Relaxed point defects in SbEr2Rb3S6 (C2/m)

Each is one defect in a periodic cell, named by the atoms that it adds and removes. Nearby atoms may have rearranged, and its site needn't be the most stable one. Unless it was free, the lattice is the bulk crystal's, which may come from another functional.

One S vacancy (Er8Rb12S23Sb4, charge +2), loosely relaxed in r2SCAN:
47
Lattice="-5.8404 -6.0687 7.6239 -5.8404 6.0687 7.6239 -8.1763 -6.0687 -7.6244" pbc="T T T"
Rb -9.4 -4.083 -3.748
S -8.192 -2.046 -1.475
S -8.153 -6.076 -1.444
S -11.726 -4.022 -1.444
S -11.775 -8.234 -1.325
Sb -10.499 -6.075 0.007
Er -7.047 -4.029 -0.017
Er -10.511 -2.026 -0.001
Sb -6.918 -0.038 0.019
Er -13.988 -4.034 0.062
Er -3.54 -2.044 0.06
S -9.347 -8.162 1.428
S -12.92 -6.134 1.422
S -9.33 -4.046 1.446
S -9.438 0.049 1.447
S -12.838 -2.067 1.485
S -5.828 -2.045 1.472
S -2.374 -0.022 1.457
Rb -15.205 -6.071 3.795
Rb -8.181 -6.047 3.79
Rb -11.633 -4.096 3.786
Rb -4.676 -4.082 3.833
Rb -15.236 -2.005 3.826
Rb -8.207 -1.994 3.776
Rb -4.645 -0.02 3.822
Rb -8.163 2.061 3.769
Rb -11.666 -8.033 3.852
Rb -11.674 -0.046 3.863
S -13.934 -4.019 6.082
S -7.018 0.109 6.101
S -17.514 -6.067 6.216
S -10.47 -6.088 6.208
S -7.018 -4.044 6.177
S -10.523 -2.039 6.175
S -10.532 2.05 6.164
S -6.942 4.171 6.23
Er -16.089 -4.07 7.44
Er -6.004 -1.819 7.435
Er -9.318 -4.024 7.641
Er -12.806 -2.025 7.626
Sb -9.426 0.056 7.635
Sb -5.917 5.971 7.613
S -11.631 -4.028 9.09
S -8.072 -2.071 9.087
S -11.711 0.013 9.059
S -8.164 2.06 9.084
Rb -10.457 -1.985 11.414

One S vacancy (Er8Rb12S23Sb4, charge -2), loosely relaxed in r2SCAN:
47
Lattice="-5.8404 -6.0687 7.6239 -5.8404 6.0687 7.6239 -8.1763 -6.0687 -7.6244" pbc="T T T"
Rb -9.3 -3.956 -3.824
S -11.767 -8.119 -1.576
S -11.719 -4.078 -1.569
S -8.083 -5.93 -1.492
S -8.233 -1.686 -1.011
Er -13.948 -8.109 -0.016
Sb -10.395 -6.093 -0.027
Er -10.688 -2.194 0.004
Er -3.547 -1.977 -0.044
Er -6.926 -3.952 0.068
Sb -8.751 -0.204 1.064
S -9.307 -8.118 1.422
S -12.832 -6.092 1.422
S -2.375 0.071 1.431
S -12.721 -10.058 1.461
S -9.35 -4.164 1.456
S -12.857 -2.148 1.513
S -5.599 -2.284 1.566
Rb -4.813 0.022 3.624
Rb -15.284 -1.828 3.735
Rb -11.575 -0.046 3.717
Rb -8.025 -6.122 3.776
Rb -4.542 -4.198 3.801
Rb -8.024 -2.227 3.843
Rb -8.085 2.015 3.753
Rb -11.687 -7.971 3.876
Rb -15.089 -6.029 3.878
Rb -11.672 -4.126 3.871
S -14.121 -3.72 5.923
S -10.253 -6.059 6.067
S -10.471 -2.025 6.07
S -6.945 -0.03 6.135
S -10.547 2.082 6.076
S -17.521 -6.12 6.18
S -6.934 -4.075 6.191
S -6.958 4.008 6.157
Er -16.265 -3.971 7.414
Er -12.789 -2.084 7.537
Sb -5.842 -6.032 7.599
Er -9.42 -4.061 7.584
Sb -9.303 -0.005 7.613
Er -5.848 1.983 7.603
S -8.09 -1.984 9.049
S -11.666 0.007 8.998
S -11.535 -3.779 9.097
S -8.092 2.004 9.052
Rb -10.435 -1.938 11.396

One S vacancy (Er8Rb12S23Sb4, charge +1, atomic moments summing to 0.5 μB), loosely relaxed in r2SCAN:
47
Lattice="-5.8404 -6.0687 7.6239 -5.8404 6.0687 7.6239 -8.1763 -6.0687 -7.6244" pbc="T T T"
Rb -9.367 -4.091 -3.793
S -11.704 -4.036 -1.453
S -8.196 -2.053 -1.471
S -11.752 -8.195 -1.36
S -8.156 -6.081 -1.438
Sb -10.517 -6.066 0.01
Er -7.038 -4.032 -0.014
Er -10.526 -2.033 0.007
Er -3.471 -2.042 0.001
Sb -6.921 -0.047 0.02
Sb -13.951 -11.993 0.111
S -9.345 -8.162 1.446
S -12.915 -6.119 1.429
S -9.417 0.026 1.441
S -2.368 0.002 1.442
S -9.323 -4.04 1.459
S -12.827 -2.052 1.472
S -5.816 -2.044 1.454
Rb -11.673 -8.06 3.835
Rb -15.198 -6.074 3.799
Rb -8.159 -6.077 3.828
Rb -11.655 -4.088 3.783
Rb -4.681 -4.074 3.827
Rb -15.223 -1.996 3.8
Rb -8.203 -1.996 3.785
Rb -11.7 -0.022 3.819
Rb -4.651 -0.014 3.812
Rb -8.172 2.014 3.791
S -13.98 -4.014 6.097
S -7.003 0.05 6.13
S -10.477 -6.083 6.187
S -17.478 -6.046 6.202
S -7.02 -4.006 6.171
S -10.542 -2.046 6.162
S -10.55 2.034 6.163
S -7.012 4.034 6.187
Er -16.144 -4.064 7.481
Er -5.971 -1.873 7.492
Er -9.327 -4.032 7.639
Er -12.821 -2.035 7.624
Sb -9.416 0.04 7.635
Er -5.847 2.073 7.633
S -11.64 -4.031 9.089
S -8.113 -2.06 9.094
S -11.716 0.004 9.063
S -8.175 2.039 9.092
Rb -10.504 -1.99 11.457

One S vacancy (Er8Rb12S23Sb4, charge -1, atomic moments summing to 0.5 μB), loosely relaxed in r2SCAN:
47
Lattice="-5.8404 -6.0687 7.6239 -5.8404 6.0687 7.6239 -8.1763 -6.0687 -7.6244" pbc="T T T"
Rb -9.321 -4.028 -3.836
S -11.731 -8.081 -1.517
S -11.686 -4.057 -1.493
S -8.13 -5.993 -1.438
S -8.296 -2.028 -1.382
Er -14.001 -8.092 0.017
Sb -10.45 -6.055 0.007
Er -14.015 -4.052 0.021
Er -10.615 -2.14 -0.029
Er -3.56 -1.989 -0.023
Er -6.932 -4.005 0.066
Sb -7.996 -0.158 0.359
S -2.376 0.047 1.434
S -12.727 -10.057 1.459
S -9.326 -8.157 1.454
S -12.863 -6.072 1.452
S -9.335 -4.044 1.478
S -12.781 -2.084 1.512
S -5.657 -2.272 1.58
Rb -15.247 -1.86 3.732
Rb -4.727 0.014 3.702
Rb -8.069 -6.094 3.79
Rb -15.143 -6.025 3.842
Rb -4.569 -4.176 3.825
Rb -8.092 -2.056 3.798
Rb -11.653 -0.006 3.811
Rb -8.139 2.002 3.803
Rb -11.681 -7.989 3.876
Rb -11.684 -4.134 3.891
S -14.145 -3.756 5.972
S -10.276 -6.071 6.101
S -10.503 -2.029 6.104
S -10.534 2.057 6.108
S -17.482 -6.087 6.24
S -6.972 -4.035 6.18
S -6.934 0 6.159
S -6.968 4.023 6.175
Er -16.343 -3.928 7.448
Sb -5.888 -6.035 7.608
Er -9.442 -4.073 7.597
Er -12.821 -2.079 7.586
Sb -9.33 -0.001 7.628
S -11.672 -0.016 9.034
S -11.62 -3.855 9.14
S -8.128 -2.012 9.07
S -8.106 2.025 9.069
Rb -10.445 -1.956 11.428

One S vacancy (Er8Rb12S23Sb4, charge -3, atomic moments summing to 0.5 μB), relaxed in r2SCAN:
47
Lattice="-5.8404 -6.0687 7.6239 -5.8404 6.0687 7.6239 -8.1763 -6.0687 -7.6244" pbc="T T T"
Rb -9.375 -4.141 -3.885
S -11.761 -8.092 -1.58
S -11.763 -4.032 -1.581
S -8.265 -2.235 -1.615
S -8.101 -6.066 -1.459
Er -10.443 -2.125 -0.139
Er -13.951 -8.085 -0.009
Sb -10.37 -6.063 -0.02
Er -13.951 -4.041 -0.008
Er -6.95 -3.938 -0.05
Er -3.566 -1.982 -0.031
S -9.3 -8.016 1.425
S -12.828 -6.065 1.443
S -9.299 -4.11 1.427
S -2.397 0.006 1.43
S -12.751 -10.016 1.458
S -5.699 -2.218 1.498
S -12.749 -2.111 1.455
Sb -9.172 0.007 1.558
Rb -15.213 -1.92 3.736
Rb -4.833 0.005 3.654
Rb -8.005 -6.062 3.773
Rb -4.575 -4.137 3.762
Rb -11.72 0.004 3.822
Rb -11.655 -8.025 3.854
Rb -15.072 -6.063 3.874
Rb -11.653 -4.1 3.854
Rb -8.016 -2.2 3.874
Rb -8.016 2.207 3.875
S -10.24 -6.064 6.048
S -14.106 -3.822 6.01
S -10.479 -2.042 6.092
S -10.48 2.053 6.091
S -17.5 -6.065 6.155
S -6.926 -4.064 6.201
S -6.939 0.004 6.162
S -6.925 4.076 6.203
Er -16.285 -3.936 7.483
Sb -19.799 -6.055 7.607
Er -9.41 -4.077 7.593
Er -12.789 -2.12 7.573
Sb -9.296 0.006 7.617
S -11.665 0.004 8.985
S -11.54 -3.84 9.123
S -8.09 -2.012 9.056
S -8.09 2.021 9.057
Rb -10.415 -1.92 11.386

One Er vacancy (Er7Rb12S24Sb4, charge -3), loosely relaxed in r2SCAN:
47
Lattice="-5.8404 -6.0687 7.6239 -5.8404 6.0687 7.6239 -8.1763 -6.0687 -7.6244" pbc="T T T"
Rb -9.316 -4.047 -3.865
S -11.529 -8.087 -1.556
S -8.024 -6.069 -1.51
S -11.725 -4.015 -1.526
S -4.753 -3.915 -1.511
S -8.223 -2.049 -1.496
Sb -14.01 -11.95 -0.007
Sb -10.717 -6.169 -0.038
Er -7.005 -4.051 -0.006
Er -14.009 -4.044 -0.006
Er -10.501 -2.059 0.021
Er -3.511 -2.061 -0.033
S -9.359 -8.14 1.436
S -9.345 -0.001 1.419
S -12.754 -10.241 1.497
S -12.781 -5.965 1.458
S -9.258 -3.913 1.498
S -12.762 -2.083 1.46
S -5.789 -2.048 1.486
S -2.388 0.013 1.472
Rb -11.769 -8.069 3.73
Rb -15.131 -6.096 3.746
Rb -8.29 -6.116 3.788
Rb -11.594 -4.035 3.802
Rb -15.058 -1.972 3.771
Rb -11.558 -0.046 3.821
Rb -8.257 2.034 3.81
Rb -4.693 -4.048 3.852
Rb -8.083 -1.999 3.885
Rb -4.719 -0.025 3.866
S -17.461 -6.057 6.132
S -7.097 -4.176 6.115
S -13.995 -4.038 6.144
S -10.499 -6.066 6.192
S -10.494 -2.071 6.169
S -7.071 0.106 6.16
S -7.088 3.985 6.155
Sb -12.843 -6.032 7.618
Er -16.406 -4.017 7.599
Er -9.286 -4.011 7.636
Er -12.844 -1.982 7.618
Sb -9.138 -0.108 7.649
S -11.696 -4.041 9.092
S -11.83 0.001 9.123
S -8.122 2.05 9.131
S -8.318 -2.018 9.173
Rb -10.634 -1.971 11.464

One Sb vacancy (Er8Rb12S24Sb3, charge -3), relaxed in r2SCAN:
47
Lattice="-5.8404 -6.0687 7.6239 -5.8404 6.0687 7.6239 -8.1763 -6.0687 -7.6244" pbc="T T T"
Rb -9.313 -4.117 -3.894
S -11.707 -8.108 -1.516
S -8.117 -6.071 -1.474
S -11.707 -4.031 -1.518
S -8.165 -2.077 -1.478
Sb -10.538 -6.069 0.007
Er -7.01 -4.044 -0.004
Er -10.601 -1.997 -0.035
Er -3.41 -1.997 0.026
S -9.307 -8.085 1.448
S -12.845 -6.07 1.394
S -9.307 -4.052 1.448
S -9.383 -0.002 1.427
S -12.723 -9.933 1.531
S -12.724 -2.205 1.53
S -5.85 -2.077 1.465
S -2.57 -0.001 1.545
Rb -15.153 -1.954 3.729
Rb -11.751 -0.001 3.712
Rb -11.611 -8.021 3.82
Rb -15.058 -6.069 3.79
Rb -11.611 -4.115 3.821
Rb -8.245 -1.955 3.794
Rb -4.799 -0.001 3.826
Rb -8.245 1.951 3.793
Rb -8.106 -6.069 3.903
Rb -4.704 -4.115 3.884
S -17.288 -6.069 6.071
S -14.007 -3.991 6.144
S -7.133 -3.865 6.081
S -7.132 3.864 6.081
S -10.474 -6.071 6.19
S -10.549 -2.016 6.169
S -7.014 -0.001 6.222
S -10.551 2.017 6.168
Sb -12.851 -6.069 7.619
Er -16.441 -4.075 7.59
Er -9.253 -4.074 7.649
Er -5.842 -2.138 7.619
Er -12.849 -2.03 7.62
Sb -9.319 0 7.607
Er -5.841 2.136 7.62
S -11.688 -3.994 9.092
S -8.151 -2.039 9.134
S -11.742 -0.002 9.089
S -8.149 2.038 9.135
Rb -10.544 -1.953 11.508

One interstitial S atom (Er8Rb12S25Sb4, charge -2), loosely relaxed in r2SCAN:
49
Lattice="-5.8404 -6.0687 7.6239 -5.8404 6.0687 7.6239 -8.1763 -6.0687 -7.6244" pbc="T T T"
Rb -9.388 -4.105 -3.745
S -11.78 -8.243 -1.54
S -7.957 -6.068 -1.548
S -11.78 -3.894 -1.541
S -8.166 -1.993 -1.497
Er -6.986 -4.064 -0.081
Er -10.53 -2.013 -0.115
Er -3.493 -2.032 0.026
Sb -6.954 -0.001 -0.001
Sb -10.53 -6.072 0.888
S -12.896 -10.183 1.345
S -13.166 -6.07 1.315
S -12.894 -1.957 1.344
S -9.19 -3.797 1.367
S -9.477 0 1.403
S -5.794 -2.084 1.475
S -2.298 0 1.465
S -10.578 -6.074 3.264
Rb -11.898 -8.584 3.84
Rb -15.124 -6.07 3.791
Rb -7.73 -6.067 3.844
Rb -4.684 -4.098 3.759
Rb -11.892 -3.561 3.835
Rb -8.186 -1.993 3.763
Rb -11.613 -0.002 3.757
Rb -4.627 0 3.849
Rb -8.186 1.994 3.763
Rb -15.228 -1.964 3.878
S -17.496 -6.069 6.065
S -14.005 -4.076 6.126
S -7.109 -3.976 6.116
S -7.028 -0.001 6.064
S -7.109 3.974 6.116
S -10.441 -2.019 6.186
S -10.44 2.016 6.187
S -10.523 -6.067 6.365
Er -16.372 -4.056 7.51
Er -5.843 -2.054 7.501
Er -12.827 -2.005 7.542
Er -5.842 2.052 7.501
Sb -5.855 -6.07 7.566
Sb -9.284 -0.002 7.617
Er -9.331 -4.036 7.65
S -15.029 -2.275 8.99
S -11.661 0 8.983
S -11.633 -3.987 9.097
S -8.119 -2.083 9.108
S -8.12 2.082 9.107
Rb -10.524 -1.972 11.382

One interstitial S atom (Er8Rb12S25Sb4, charge -1, atomic moments summing to 0.7 μB), relaxed in r2SCAN:
49
Lattice="-5.8404 -6.0687 7.6239 -5.8404 6.0687 7.6239 -8.1763 -6.0687 -7.6244" pbc="T T T"
Rb -9.363 -4.105 -3.751
S -11.731 -8.218 -1.502
S -8.001 -6.068 -1.476
S -11.734 -3.917 -1.504
S -8.141 -2.035 -1.46
Er -10.498 -2.02 -0.076
Er -6.95 -4.069 -0.008
Er -3.472 -2.019 0.028
Sb -10.482 -6.073 0.449
S -13.239 -6.067 1.159
S -12.863 -10.162 1.371
S -9.207 -3.913 1.409
S -12.862 -1.977 1.373
S -9.423 0 1.434
S -2.288 0.001 1.446
S -5.766 -2.056 1.474
S -11.282 -6.082 2.799
Rb -14.993 -6.071 3.787
Rb -8.27 -6.07 3.786
Rb -4.658 -4.117 3.783
Rb -8.139 -1.986 3.762
Rb -11.62 -0.004 3.79
Rb -8.142 1.986 3.763
Rb -15.201 -1.964 3.871
Rb -4.612 0.001 3.86
Rb -11.762 -8.694 3.96
Rb -11.745 -3.461 3.95
S -17.427 -6.069 6.104
S -7.097 -4.048 6.069
S -7.048 0 6.111
S -7.098 4.048 6.068
S -10.507 -6.069 6.246
S -13.978 -4.033 6.159
S -10.396 -1.955 6.262
S -10.397 1.955 6.266
Er -16.337 -4.051 7.547
Er -5.872 -2.134 7.488
Er -5.872 2.136 7.488
Sb -12.78 -6.067 7.608
Er -12.786 -2 7.613
Er -9.313 -4.048 7.652
Sb -9.248 0.001 7.702
S -15.043 -2.159 9.028
S -11.607 -4.013 9.097
S -8.082 -2.138 9.124
S -11.724 0.001 9.102
S -8.084 2.137 9.124
Rb -10.499 -1.951 11.406
Sb -11.664 0 15.19

One interstitial Rb atom (Er8Rb13S24Sb4, charge +1), loosely relaxed in r2SCAN:
49
Lattice="-5.8404 -6.0687 7.6239 -5.8404 6.0687 7.6239 -8.1763 -6.0687 -7.6244" pbc="T T T"
Rb -9.402 -4.098 -3.866
S -11.677 -8.041 -1.471
S -8.192 -6.068 -1.48
S -11.677 -4.095 -1.473
S -8.237 -2.052 -1.468
Sb -10.515 -6.066 -0.246
Er -7.011 -4.003 0.034
Er -10.491 -2.004 -0.005
Er -3.485 -2.043 -0.028
S -12.858 -10.158 1.386
S -12.857 -1.977 1.385
S -5.802 -2.023 1.434
S -9.372 0 1.425
S -2.37 0.002 1.405
S -13.01 -6.068 1.48
S -9.242 -3.845 1.477
Rb -10.43 -6.069 3.075
Rb -15.227 -6.069 3.822
Rb -4.61 -3.996 3.788
Rb -15.244 -1.969 3.757
Rb -8.15 -1.938 3.824
Rb -11.642 0 3.787
Rb -4.718 0.001 3.766
Rb -8.149 1.939 3.825
Rb -11.979 -8.552 3.915
Rb -11.979 -3.586 3.915
Rb -7.533 -6.069 4.004
S -17.505 -6.067 6.147
S -10.472 -6.068 6.173
S -14.079 -4.012 6.158
S -7.019 -3.919 6.157
S -10.529 -2.002 6.187
S -6.965 0.001 6.185
S -10.529 2.004 6.187
S -7.017 3.921 6.159
Sb -12.856 -6.069 7.618
Er -16.334 -4.062 7.622
Er -9.327 -4.025 7.595
Er -5.881 -2.004 7.649
Sb -9.324 -0.001 7.628
Er -5.882 2.004 7.65
Er -12.851 -2.065 7.66
S -11.682 0.002 9.016
S -11.642 -4.045 9.058
S -15.081 -2.223 9.103
S -8.159 -2.06 9.097
S -8.159 2.06 9.097
Rb -10.449 -2.07 11.412
Sb -11.679 0.002 15.228

One interstitial Er atom (Er9Rb12S24Sb4, charge +3), loosely relaxed in r2SCAN:
49
Lattice="-5.8404 -6.0687 7.6239 -5.8404 6.0687 7.6239 -8.1763 -6.0687 -7.6244" pbc="T T T"
Sb -8.174 -6.065 -7.61
Rb -9.432 -4.132 -3.915
S -8.227 -6.069 -1.483
S -11.665 -8.009 -1.445
S -11.668 -4.124 -1.443
S -8.352 -2.161 -1.394
Sb -10.487 -6.068 -0.427
Er -3.471 -2.054 -0.15
Er -14.056 -8.099 0.105
Er -14.062 -4.04 0.104
Er -6.986 -4.001 0.068
Er -10.539 -2.014 0.062
S -5.824 -1.96 1.344
S -2.488 0.001 1.274
S -9.248 0.005 1.421
S -12.843 -10.142 1.463
S -12.84 -1.995 1.456
S -9.281 -8.184 1.716
S -12.864 -6.067 1.741
S -9.281 -3.954 1.716
Er -10.423 -6.069 2.612
Rb -15.275 -1.936 3.708
Rb -4.743 0 3.727
Rb -4.6 -3.964 3.774
Rb -11.623 0.002 3.794
Rb -15.279 -6.068 3.892
Rb -8.107 -1.919 3.916
Rb -8.105 1.92 3.92
Rb -12.025 -8.501 4.025
Rb -7.446 -6.069 4.036
Rb -12.027 -3.636 4.027
S -10.295 -6.068 5.434
S -17.51 -6.071 6.239
S -14.196 -3.906 6.238
S -6.924 -3.909 6.198
S -10.563 -1.964 6.203
S -10.566 1.967 6.202
S -6.918 3.914 6.198
S -6.872 -0.004 6.302
Er -9.316 -4.016 7.473
Sb -12.977 -6.07 7.597
Sb -9.329 0.004 7.647
Er -16.39 -4.052 7.686
Er -12.823 -2.065 7.693
S -11.669 -4.111 8.969
S -11.667 0.002 9.017
S -8.194 -2.096 9.063
S -8.195 2.097 9.068
Rb -10.44 -2.104 11.396

One interstitial Er atom (Er9Rb12S24Sb4, charge +2, atomic moments summing to 0.6 μB), loosely relaxed in r2SCAN:
49
Lattice="-5.8404 -6.0687 7.6239 -5.8404 6.0687 7.6239 -8.1763 -6.0687 -7.6244" pbc="T T T"
Sb -8.178 -6.067 -7.543
Rb -9.29 -3.989 -3.911
S -11.791 -8.246 -1.556
S -7.977 -6.07 -1.577
S -11.793 -3.888 -1.556
S -8.257 -2.105 -1.389
Sb -10.51 -6.067 -1.308
Er -3.491 -2.018 0.037
Sb -6.988 0.002 0.029
Er -14.079 -8.124 0.101
Er -14.081 -4.012 0.102
Er -6.973 -3.994 0.054
Er -10.494 -1.971 0.076
S -12.78 -10.058 1.501
Er -10.504 -6.068 1.516
S -12.779 -2.077 1.5
S -5.831 -2.02 1.46
S -9.307 0.001 1.474
S -2.391 0.001 1.494
S -13.021 -6.067 1.684
S -9.247 -3.889 1.686
Rb -15.132 -2.079 3.712
Rb -4.797 0 3.732
Rb -4.716 -4.129 3.778
Rb -11.55 0.001 3.784
Rb -15.288 -6.069 3.943
Rb -11.788 -8.229 4.041
Rb -7.966 -6.068 4.03
Rb -11.787 -3.908 4.04
Rb -8.112 -1.933 3.951
Rb -8.111 1.933 3.952
S -10.443 -6.069 6.153
S -14.099 -3.961 6.235
S -10.525 -2.021 6.246
S -10.525 2.023 6.247
S -17.517 -6.069 6.267
S -6.989 -4.016 6.255
S -6.929 0 6.31
S -6.986 4.019 6.255
Er -16.337 -4.096 7.702
Er -9.334 -4.05 7.661
Er -12.811 -2.075 7.679
Sb -9.338 0 7.683
S -11.672 -4.049 9.086
S -8.184 -2.046 9.133
S -11.764 0.001 9.061
S -8.185 2.046 9.135
S -15.086 -2.179 9.31
Rb -10.556 -1.937 11.401

One interstitial Sb atom (Er8Rb12S24Sb5, charge +3), loosely relaxed in r2SCAN:
49
Lattice="-5.8404 -6.0687 7.6239 -5.8404 6.0687 7.6239 -8.1763 -6.0687 -7.6244" pbc="T T T"
Sb -8.184 -6.067 -7.576
Rb -9.3 -4.007 -3.928
S -11.656 -8.036 -1.542
S -8.237 -6.071 -1.541
S -11.657 -4.103 -1.542
S -8.242 -2.091 -1.398
Sb -10.51 -6.07 -0.785
Er -3.493 -2.02 0.005
Er -6.938 -3.969 0.055
Er -10.487 -1.939 0.051
S -12.792 -10.06 1.434
S -12.791 -2.077 1.432
S -5.818 -2.032 1.457
S -9.354 0 1.472
S -2.373 0 1.454
S -13.004 -6.069 1.564
S -9.242 -3.889 1.581
Sb -10.485 -6.071 1.959
Rb -15.141 -2.064 3.696
Rb -4.775 -0.001 3.716
Rb -4.677 -4.082 3.78
Rb -11.667 0 3.781
Rb -15.233 -6.071 3.903
Rb -8.143 -1.935 3.914
Rb -8.144 1.934 3.914
Rb -11.823 -8.273 4.031
Rb -7.9 -6.069 4.04
Rb -11.818 -3.862 4.03
S -17.502 -6.071 6.209
S -10.474 -6.071 6.157
S -14.084 -3.981 6.226
S -6.986 -3.984 6.217
S -10.541 -1.999 6.217
S -10.543 1.999 6.218
S -6.984 3.986 6.217
S -6.944 -0.001 6.267
Sb -12.798 -6.069 7.616
Er -9.337 -4.051 7.628
Er -16.33 -4.132 7.675
Er -12.777 -2.102 7.678
Er -5.941 -2.053 7.694
Sb -9.353 0 7.657
Er -5.943 2.052 7.694
S -11.769 -0.001 9.039
S -11.659 -4.039 9.082
S -8.175 -2.047 9.108
S -8.176 2.043 9.11
S -15.081 -2.183 9.203
Rb -10.517 -1.989 11.403

One interstitial Sb atom (Er8Rb12S24Sb5, charge +2, atomic moments summing to 0.7 μB), loosely relaxed in r2SCAN:
49
Lattice="-5.8404 -6.0687 7.6239 -5.8404 6.0687 7.6239 -8.1763 -6.0687 -7.6244" pbc="T T T"
Sb -8.177 -6.067 -7.554
Rb -9.301 -4.002 -3.878
S -11.764 -8.216 -1.488
S -8.031 -6.072 -1.489
S -11.764 -3.922 -1.488
S -8.221 -2.067 -1.408
Sb -10.516 -6.069 -1.112
Er -6.927 -3.97 0.046
Er -3.493 -2.025 0.036
Sb -6.973 0 0.01
Er -10.492 -1.938 0.058
S -12.803 -10.075 1.48
S -12.803 -2.062 1.478
S -5.808 -2.027 1.484
S -9.346 -0.001 1.492
S -2.367 -0.001 1.486
S -13.075 -6.07 1.552
S -9.21 -3.848 1.56
Sb -10.496 -6.069 1.671
Rb -15.143 -2.069 3.745
Rb -4.709 -4.116 3.791
Rb -11.616 0 3.794
Rb -4.754 -0.001 3.761
Rb -15.259 -6.07 3.911
Rb -8.129 -1.941 3.92
Rb -8.13 1.94 3.92
Rb -11.764 -8.197 3.996
Rb -8.014 -6.069 3.995
Rb -11.761 -3.939 3.995
S -17.508 -6.071 6.22
S -10.474 -6.07 6.204
S -14.063 -4.005 6.216
S -7.016 -4.015 6.224
S -10.516 -2.024 6.212
S -10.518 2.023 6.213
S -7.014 4.016 6.224
S -6.957 -0.001 6.264
Er -16.334 -4.133 7.682
Er -9.336 -4.046 7.66
Er -12.766 -2.102 7.67
Er -5.942 -2.067 7.697
Sb -9.353 -0.001 7.666
Er -5.942 2.065 7.697
S -11.649 -4.044 9.109
S -8.185 -2.047 9.134
S -11.751 -0.001 9.06
S -8.185 2.045 9.135
S -15.051 -2.222 9.183
Rb -10.548 -1.956 11.414

S in place of one Rb atom (Er8Rb11S25Sb4, charge +1), relaxed in r2SCAN:
48
Lattice="-5.8404 -6.0687 7.6239 -5.8404 6.0687 7.6239 -8.1763 -6.0687 -7.6244" pbc="T T T"
S -10.434 -4.119 -3.152
S -11.569 -7.988 -1.419
S -11.397 -4.184 -1.388
S -8.253 -6.096 -1.302
S -8.145 -1.991 -1.33
Er -3.514 -2.049 -0.057
Er -6.956 -4.019 0.028
Sb -6.985 -0.023 -0.018
Sb -10.397 -6.15 0.06
Er -10.445 -1.919 0.068
S -12.865 -10.106 1.35
S -12.698 -6.042 1.323
S -2.344 -0.01 1.309
S -9.43 -8 1.446
S -12.825 -2.085 1.366
S -9.368 -4.156 1.467
S -5.776 -2.084 1.474
S -9.433 0.049 1.52
Rb -4.654 0.006 3.734
Rb -11.892 -8.161 3.808
Rb -15.116 -6.263 3.801
Rb -8.143 -6.094 3.842
Rb -11.731 -4.057 3.8
Rb -4.599 -4.06 3.82
Rb -8.191 -1.99 3.79
Rb -15.177 -1.786 3.764
Rb -11.94 0.078 3.797
Rb -8.204 2.008 3.807
S -17.409 -6.095 6.148
S -7.022 -3.994 6.1
S -10.569 -2.028 6.12
S -6.933 0.008 6.137
S -10.597 2.056 6.119
S -7.023 3.952 6.105
S -10.536 -6.081 6.15
S -14.029 -4.031 6.169
Sb -5.897 -6.036 7.599
Er -16.37 -4.092 7.573
Er -9.339 -4.035 7.61
Er -12.783 -2.08 7.631
Er -5.857 -2.047 7.566
Sb -9.342 -0.067 7.594
Er -5.983 2.043 7.631
S -8.145 -2 8.986
S -11.616 -3.952 9.102
S -11.661 -0.016 9.05
S -8.135 2.024 9.092
Rb -10.438 -1.989 11.401

S in place of one Rb atom (Er8Rb11S25Sb4, charge +3), relaxed in r2SCAN:
48
Lattice="-5.8404 -6.0687 7.6239 -5.8404 6.0687 7.6239 -8.1763 -6.0687 -7.6244" pbc="T T T"
Rb -9.305 -3.735 -3.807
S -8.199 -6.069 -1.451
S -11.64 -4.043 -1.451
S -11.624 -8.094 -1.443
S -8.03 -1.884 -1.291
Sb -10.561 -6.062 -0.017
Er -6.993 -4.089 0.01
Er -10.484 -2.108 0.014
Er -3.494 -2.088 -0.05
Sb -6.999 0.004 0.032
Sb -0.172 -0.014 -0.017
S -12.824 -6.075 1.339
S -12.819 -10.147 1.391
S -9.351 -8.031 1.438
S -9.361 -4.087 1.426
S -12.824 -2.008 1.385
S -5.886 -1.881 1.42
S -9.183 -0.002 1.412
S -2.265 0.001 1.402
Rb -11.819 -8.014 3.777
Rb -8.224 -6.058 3.809
Rb -11.828 -4.128 3.776
Rb -4.589 -4.066 3.789
Rb -15.136 -2.313 3.815
Rb -8.2 -2.042 3.823
Rb -11.708 -0.004 3.777
Rb -4.578 -0.013 3.843
Rb -8.21 2.03 3.831
S -16.228 -6.225 4.396
S -17.284 -6.057 6.134
S -7.056 -4.06 6.132
S -7.066 4.054 6.136
S -10.542 -2.022 6.168
S -7.004 -0.008 6.167
S -10.553 2.029 6.168
S -10.672 -6.065 6.256
S -13.898 -4.182 6.325
Er -9.323 -3.983 7.567
Er -5.839 -2.052 7.605
Er -12.833 -1.987 7.623
Sb -9.293 0.003 7.602
Er -5.847 2.037 7.606
Er -16.31 -3.95 7.678
S -11.727 -4.193 9.04
S -8.2 -1.997 8.962
S -8.196 2.005 8.97
S -11.659 -0.004 9.062
Rb -10.52 -2.08 11.388
